Relaxed structures: P6/mmm TaB2(0001) on F-43m CuBr(110)

11 cells of TaB2(0001) on 4 of CuBr(110), with [5-4-10] along [1-10]; the film is strained by +2.7% and −3.7% in the plane and +0.6% along its normal. The learned potential PET-MAD placed the film on the substrate, for up to three pairs of terminations. DFT then relaxed up to 6 Å on each side of the interface, with the rest of the substrate held and the rest of the film rigid, and the same atoms of each slab alone.

The strained slab of P6/mmm TaB2(0001) alone (88 B and 44 Ta atoms), relaxed in r2SCAN+rVV10:
132
Lattice="7.953 0 0 0 11.2472 0 0 0 25.6" pbc="T T F"
Ta 4.817 0.792 7.093
Ta 1.925 1.815 7.093
Ta 6.986 2.837 7.093
Ta 4.095 3.86 7.093
Ta 1.202 4.882 7.093
Ta 6.263 5.905 7.093
Ta 3.371 6.927 7.093
Ta 0.479 7.95 7.093
Ta 5.54 8.972 7.093
Ta 2.648 9.995 7.093
Ta 7.709 11.017 7.093
B 1.446 0.108 8.611
B 3.128 0.454 8.61
B 6.507 1.131 8.611
B 0.236 1.476 8.61
B 3.615 2.153 8.611
B 5.297 2.499 8.61
B 0.723 3.176 8.611
B 2.405 3.521 8.61
B 5.784 4.198 8.611
B 7.466 4.544 8.61
B 2.892 5.22 8.611
B 4.574 5.566 8.61
B 0 6.243 8.611
B 1.682 6.589 8.61
B 5.061 7.265 8.611
B 6.743 7.611 8.61
B 2.169 8.288 8.611
B 3.851 8.634 8.61
B 7.23 9.31 8.611
B 0.959 9.656 8.61
B 4.338 10.333 8.611
B 6.02 10.679 8.61
Ta 4.818 0.792 10.282
Ta 1.926 1.815 10.282
Ta 6.987 2.837 10.282
Ta 4.095 3.86 10.282
Ta 1.203 4.882 10.282
Ta 6.264 5.905 10.282
Ta 3.372 6.927 10.282
Ta 0.48 7.95 10.282
Ta 5.541 8.972 10.282
Ta 2.649 9.995 10.282
Ta 7.71 11.017 10.282
B 1.442 0.109 11.946
B 3.132 0.453 11.947
B 6.503 1.132 11.946
B 0.24 1.476 11.947
B 3.611 2.154 11.946
B 5.301 2.498 11.947
B 0.719 3.177 11.946
B 2.409 3.52 11.947
B 5.78 4.199 11.946
B 7.47 4.543 11.947
B 2.888 5.221 11.946
B 4.578 5.565 11.947
B 7.949 6.244 11.946
B 1.686 6.588 11.947
B 5.057 7.266 11.946
B 6.747 7.61 11.947
B 2.165 8.289 11.946
B 3.855 8.633 11.947
B 7.226 9.311 11.946
B 0.963 9.655 11.947
B 4.334 10.334 11.946
B 6.024 10.678 11.947
Ta 4.818 0.792 13.611
Ta 1.926 1.815 13.611
Ta 6.987 2.837 13.611
Ta 4.095 3.86 13.611
Ta 1.203 4.882 13.611
Ta 6.264 5.905 13.611
Ta 3.372 6.927 13.611
Ta 0.48 7.95 13.611
Ta 5.541 8.972 13.611
Ta 2.649 9.995 13.611
Ta 7.71 11.017 13.611
B 1.443 0.107 15.26
B 3.13 0.453 15.261
B 6.504 1.129 15.26
B 0.238 1.476 15.261
B 3.612 2.152 15.26
B 5.299 2.498 15.261
B 0.72 3.175 15.26
B 2.407 3.521 15.261
B 5.781 4.197 15.26
B 7.468 4.543 15.261
B 2.889 5.219 15.26
B 4.576 5.566 15.261
B 7.95 6.242 15.26
B 1.684 6.588 15.261
B 5.058 7.264 15.26
B 6.745 7.611 15.261
B 2.166 8.287 15.26
B 3.853 8.633 15.261
B 7.227 9.309 15.26
B 0.961 9.656 15.261
B 4.335 10.332 15.26
B 6.022 10.678 15.261
Ta 4.818 0.789 16.907
Ta 1.926 1.812 16.907
Ta 6.987 2.834 16.907
Ta 4.095 3.857 16.907
Ta 1.204 4.879 16.907
Ta 6.264 5.902 16.907
Ta 3.372 6.924 16.907
Ta 0.48 7.947 16.907
Ta 5.541 8.969 16.907
Ta 2.65 9.992 16.907
Ta 7.71 11.014 16.907
B 1.448 0.105 18.546
B 3.127 0.452 18.546
B 6.509 1.127 18.546
B 0.235 1.474 18.546
B 3.617 2.15 18.546
B 5.296 2.497 18.546
B 0.725 3.172 18.546
B 2.404 3.519 18.546
B 5.786 4.195 18.546
B 7.465 4.542 18.546
B 2.894 5.217 18.546
B 4.574 5.564 18.546
B 0.002 6.24 18.546
B 1.681 6.587 18.546
B 5.063 7.262 18.546
B 6.742 7.609 18.546
B 2.171 8.285 18.546
B 3.85 8.632 18.546
B 7.232 9.307 18.546
B 0.958 9.654 18.546
B 4.34 10.33 18.546
B 6.019 10.677 18.546

The interface (88 B, 48 Br, 48 Cu and 44 Ta atoms), relaxed in r2SCAN+rVV10:
228
Lattice="7.953 0 0 0 11.2472 0 0 0 50.4" pbc="T T F"
Br 0.022 3.847 7.012
Br 3.999 3.847 7.012
Br 0.022 9.471 7.012
Br 3.999 9.471 7.012
Cu 2.013 3.304 8.277
Cu 5.989 3.304 8.277
Cu 2.013 8.927 8.277
Cu 5.989 8.927 8.277
Cu 0.018 5.019 9.056
Cu 3.994 5.019 9.056
Cu 0.018 10.642 9.056
Cu 3.994 10.642 9.056
Br 2.004 1.003 9.157
Br 5.98 1.003 9.157
Br 2.004 6.626 9.157
Br 5.98 6.626 9.157
Cu 1.993 2.685 10.837
Cu 5.969 2.685 10.837
Cu 1.993 8.309 10.837
Cu 5.969 8.309 10.837
Br 0.005 4.041 11.26
Br 3.982 4.041 11.26
Br 0.005 9.665 11.26
Br 3.982 9.665 11.26
Cu 0 0 13.09
Cu 3.976 0 13.09
Br 1.988 1.406 13.09
Br 5.965 1.406 13.09
Cu 0 5.624 13.09
Cu 3.976 5.624 13.09
Br 1.988 7.029 13.09
Br 5.965 7.029 13.09
Cu 1.988 2.812 15.079
Cu 5.965 2.812 15.079
Br 0 4.218 15.079
Br 3.976 4.218 15.079
Cu 1.988 8.435 15.079
Cu 5.965 8.435 15.079
Br 0 9.841 15.079
Br 3.976 9.841 15.079
Cu 0 0 17.067
Cu 3.976 0 17.067
Br 1.988 1.406 17.067
Br 5.965 1.406 17.067
Cu 0 5.624 17.067
Cu 3.976 5.624 17.067
Br 1.988 7.029 17.067
Br 5.965 7.029 17.067
Cu 1.988 2.812 19.055
Cu 5.965 2.812 19.055
Br 0 4.218 19.055
Br 3.976 4.218 19.055
Cu 1.988 8.435 19.055
Cu 5.965 8.435 19.055
Br 0 9.841 19.055
Br 3.976 9.841 19.055
Cu 0 0 21.043
Cu 3.976 0 21.043
Br 1.988 1.406 21.043
Br 5.965 1.406 21.043
Cu 0 5.624 21.043
Cu 3.976 5.624 21.043
Br 1.988 7.029 21.043
Br 5.965 7.029 21.043
Cu 1.988 2.812 23.031
Cu 5.965 2.812 23.031
Br 0 4.218 23.031
Br 3.976 4.218 23.031
Cu 1.988 8.435 23.031
Cu 5.965 8.435 23.031
Br 0 9.841 23.031
Br 3.976 9.841 23.031
Br 1.934 1.318 24.913
Br 5.938 1.355 24.961
Br 2.009 7.029 24.953
Br 5.955 7.016 24.973
Cu 3.977 5.621 25.112
Cu 0.013 5.676 25.065
Cu 3.938 11.215 25.131
Cu 7.897 11.168 25.176
Br 3.963 4.107 26.919
Br 0.004 4.184 26.892
Cu 1.939 2.842 27.014
Cu 5.973 2.834 27.02
Br 7.84 9.727 27.04
Br 4.011 9.781 27.01
Cu 1.977 8.577 27.09
Cu 5.886 8.315 27.214
Br 2.205 1.037 28.476
Br 1.794 6.736 28.529
Br 5.735 6.564 28.744
Br 6.393 1.407 28.812
Cu 2.786 1.145 30.741
Cu 7.744 2.154 30.682
Cu 4.275 6.291 30.67
Cu 1.292 7.302 30.746
B 7.332 0.429 31.949
B 1.056 0.785 31.936
B 4.469 1.483 31.936
B 1.553 2.535 31.903
B 3.264 2.871 31.911
B 6.601 3.548 31.922
B 0.353 3.887 31.883
B 3.73 4.543 31.887
B 5.432 4.884 31.923
B 0.822 5.559 31.921
B 2.531 5.894 31.918
B 7.567 6.946 31.94
B 3.029 7.647 31.926
B 4.709 7.999 31.937
B 0.088 8.669 31.899
B 1.802 9.013 31.915
B 5.177 9.671 31.916
B 6.861 10.005 31.915
B 2.285 10.666 31.922
B 3.997 11.009 31.902
B 6.121 1.833 31.987
B 5.914 6.597 31.98
Ta 5.657 0.123 33.592
Ta 2.759 1.145 33.604
Ta 7.817 2.167 33.621
Ta 4.928 3.191 33.593
Ta 2.042 4.211 33.584
Ta 7.109 5.234 33.593
Ta 4.221 6.256 33.62
Ta 1.327 7.276 33.603
Ta 6.382 8.302 33.594
Ta 3.488 9.326 33.599
Ta 0.599 10.346 33.6
B 7.34 0.462 35.224
B 1.081 0.805 35.224
B 4.448 1.486 35.22
B 6.139 1.826 35.231
B 1.558 2.509 35.219
B 3.249 2.848 35.224
B 6.617 3.531 35.221
B 0.359 3.874 35.222
B 3.726 4.551 35.222
B 5.422 4.893 35.222
B 0.837 5.576 35.225
B 2.527 5.916 35.219
B 5.9 6.598 35.23
B 7.591 6.939 35.219
B 3.006 7.619 35.224
B 4.699 7.962 35.223
B 0.114 8.641 35.218
B 1.807 8.982 35.224
B 5.173 9.667 35.222
B 6.867 10.006 35.221
B 2.28 10.69 35.226
B 3.972 11.031 35.218
Ta 5.658 0.122 36.883
Ta 2.766 1.145 36.883
Ta 7.827 2.167 36.883
Ta 4.935 3.19 36.883
Ta 2.043 4.212 36.883
Ta 7.104 5.235 36.883
Ta 4.212 6.257 36.883
Ta 1.32 7.28 36.883
Ta 6.381 8.302 36.883
Ta 3.489 9.325 36.883
Ta 0.597 10.347 36.883
B 7.343 0.462 38.548
B 1.081 0.805 38.549
B 4.451 1.484 38.548
B 6.142 1.828 38.549
B 1.559 2.506 38.548
B 3.25 2.85 38.549
B 6.62 3.529 38.548
B 0.358 3.873 38.549
B 3.728 4.551 38.548
B 5.419 4.895 38.549
B 0.836 5.574 38.548
B 2.527 5.918 38.549
B 5.897 6.596 38.548
B 7.588 6.94 38.549
B 3.005 7.619 38.548
B 4.696 7.963 38.549
B 0.113 8.641 38.548
B 1.804 8.985 38.549
B 5.174 9.664 38.548
B 6.865 10.008 38.549
B 2.282 10.686 38.548
B 3.973 11.03 38.549
Ta 5.658 0.121 40.216
Ta 2.766 1.143 40.216
Ta 7.827 2.166 40.216
Ta 4.935 3.188 40.216
Ta 2.043 4.211 40.216
Ta 7.104 5.233 40.216
Ta 4.212 6.256 40.216
Ta 1.32 7.278 40.216
Ta 6.381 8.301 40.216
Ta 3.489 9.323 40.216
Ta 0.597 10.345 40.216
B 7.342 0.46 41.876
B 1.079 0.806 41.877
B 4.45 1.482 41.876
B 6.14 1.828 41.877
B 1.558 2.505 41.876
B 3.248 2.851 41.877
B 6.619 3.527 41.876
B 0.356 3.873 41.877
B 3.727 4.55 41.876
B 5.417 4.896 41.877
B 0.835 5.572 41.876
B 2.525 5.918 41.877
B 5.896 6.594 41.876
B 7.586 6.941 41.877
B 3.004 7.617 41.876
B 4.694 7.963 41.877
B 0.112 8.639 41.876
B 1.802 8.986 41.877
B 5.173 9.662 41.876
B 6.863 10.008 41.877
B 2.281 10.684 41.876
B 3.971 11.031 41.877
Ta 5.658 0.122 43.44
Ta 2.766 1.144 43.44
Ta 7.827 2.167 43.44
Ta 4.935 3.189 43.44
Ta 2.043 4.212 43.44
Ta 7.104 5.234 43.44
Ta 4.212 6.257 43.44
Ta 1.32 7.279 43.44
Ta 6.381 8.302 43.44
Ta 3.489 9.324 43.44
Ta 0.597 10.347 43.44

The strained slab of P6/mmm TaB2(0001) alone (88 B and 44 Ta atoms), relaxed in r2SCAN+rVV10:
132
Lattice="7.953 0 0 0 11.2472 0 0 0 25.6" pbc="T T F"
B 7.351 0.46 7.05
B 1.088 0.806 7.05
B 4.459 1.482 7.05
B 6.149 1.829 7.05
B 1.567 2.505 7.05
B 3.257 2.852 7.05
B 6.628 3.527 7.05
B 0.365 3.874 7.05
B 3.736 4.551 7.05
B 5.426 4.896 7.05
B 0.844 5.573 7.05
B 2.534 5.918 7.05
B 5.905 6.595 7.05
B 7.595 6.941 7.05
B 3.013 7.617 7.05
B 4.703 7.964 7.05
B 0.121 8.64 7.05
B 1.811 8.986 7.05
B 5.182 9.663 7.05
B 6.872 10.008 7.05
B 2.29 10.685 7.05
B 3.98 11.031 7.05
Ta 5.666 0.122 8.712
Ta 2.774 1.145 8.712
Ta 7.835 2.167 8.712
Ta 4.943 3.189 8.712
Ta 2.051 4.212 8.712
Ta 7.112 5.234 8.712
Ta 4.22 6.257 8.712
Ta 1.328 7.279 8.712
Ta 6.389 8.302 8.712
Ta 3.497 9.324 8.712
Ta 0.605 10.347 8.712
B 7.35 0.463 10.33
B 1.089 0.804 10.33
B 4.458 1.485 10.33
B 6.15 1.827 10.33
B 1.566 2.507 10.33
B 3.258 2.849 10.33
B 6.627 3.53 10.33
B 0.366 3.872 10.33
B 3.735 4.552 10.33
B 5.427 4.894 10.33
B 0.843 5.575 10.33
B 2.535 5.917 10.33
B 5.904 6.597 10.33
B 7.596 6.939 10.33
B 3.012 7.62 10.33
B 4.704 7.961 10.33
B 0.12 8.642 10.33
B 1.812 8.984 10.33
B 5.181 9.665 10.33
B 6.873 10.006 10.33
B 2.289 10.687 10.33
B 3.981 11.029 10.33
Ta 5.666 0.122 11.989
Ta 2.774 1.145 11.989
Ta 7.835 2.167 11.989
Ta 4.943 3.19 11.989
Ta 2.051 4.212 11.989
Ta 7.112 5.234 11.989
Ta 4.22 6.257 11.989
Ta 1.328 7.279 11.989
Ta 6.389 8.302 11.989
Ta 3.497 9.324 11.989
Ta 0.605 10.347 11.989
B 7.351 0.461 13.654
B 1.088 0.805 13.655
B 4.459 1.484 13.654
B 6.149 1.828 13.655
B 1.567 2.506 13.654
B 3.257 2.85 13.655
B 6.628 3.529 13.654
B 0.365 3.873 13.655
B 3.736 4.551 13.654
B 5.426 4.895 13.655
B 0.844 5.574 13.654
B 2.534 5.918 13.655
B 5.905 6.596 13.654
B 7.595 6.94 13.655
B 3.013 7.619 13.654
B 4.703 7.963 13.655
B 0.121 8.641 13.654
B 1.811 8.985 13.655
B 5.182 9.664 13.654
B 6.872 10.007 13.655
B 2.29 10.686 13.654
B 3.98 11.03 13.655
Ta 5.666 0.12 15.322
Ta 2.774 1.143 15.322
Ta 7.835 2.165 15.322
Ta 4.943 3.188 15.322
Ta 2.051 4.21 15.322
Ta 7.112 5.233 15.322
Ta 4.22 6.255 15.322
Ta 1.328 7.278 15.322
Ta 6.389 8.3 15.322
Ta 3.497 9.323 15.322
Ta 0.605 10.345 15.322
B 7.35 0.459 16.982
B 1.087 0.806 16.982
B 4.458 1.482 16.982
B 6.148 1.828 16.982
B 1.566 2.504 16.982
B 3.256 2.851 16.982
B 6.627 3.527 16.982
B 0.364 3.873 16.982
B 3.735 4.549 16.982
B 5.425 4.896 16.982
B 0.843 5.572 16.982
B 2.533 5.918 16.982
B 5.904 6.594 16.982
B 7.594 6.94 16.982
B 3.012 7.617 16.982
B 4.702 7.963 16.982
B 0.12 8.639 16.982
B 1.81 8.985 16.982
B 5.181 9.662 16.982
B 6.871 10.008 16.982
B 2.289 10.684 16.982
B 3.979 11.03 16.982
Ta 5.666 0.122 18.546
Ta 2.774 1.144 18.546
Ta 7.835 2.167 18.546
Ta 4.943 3.189 18.546
Ta 2.051 4.212 18.546
Ta 7.112 5.234 18.546
Ta 4.22 6.256 18.546
Ta 1.328 7.279 18.546
Ta 6.389 8.302 18.546
Ta 3.497 9.324 18.546
Ta 0.605 10.346 18.546
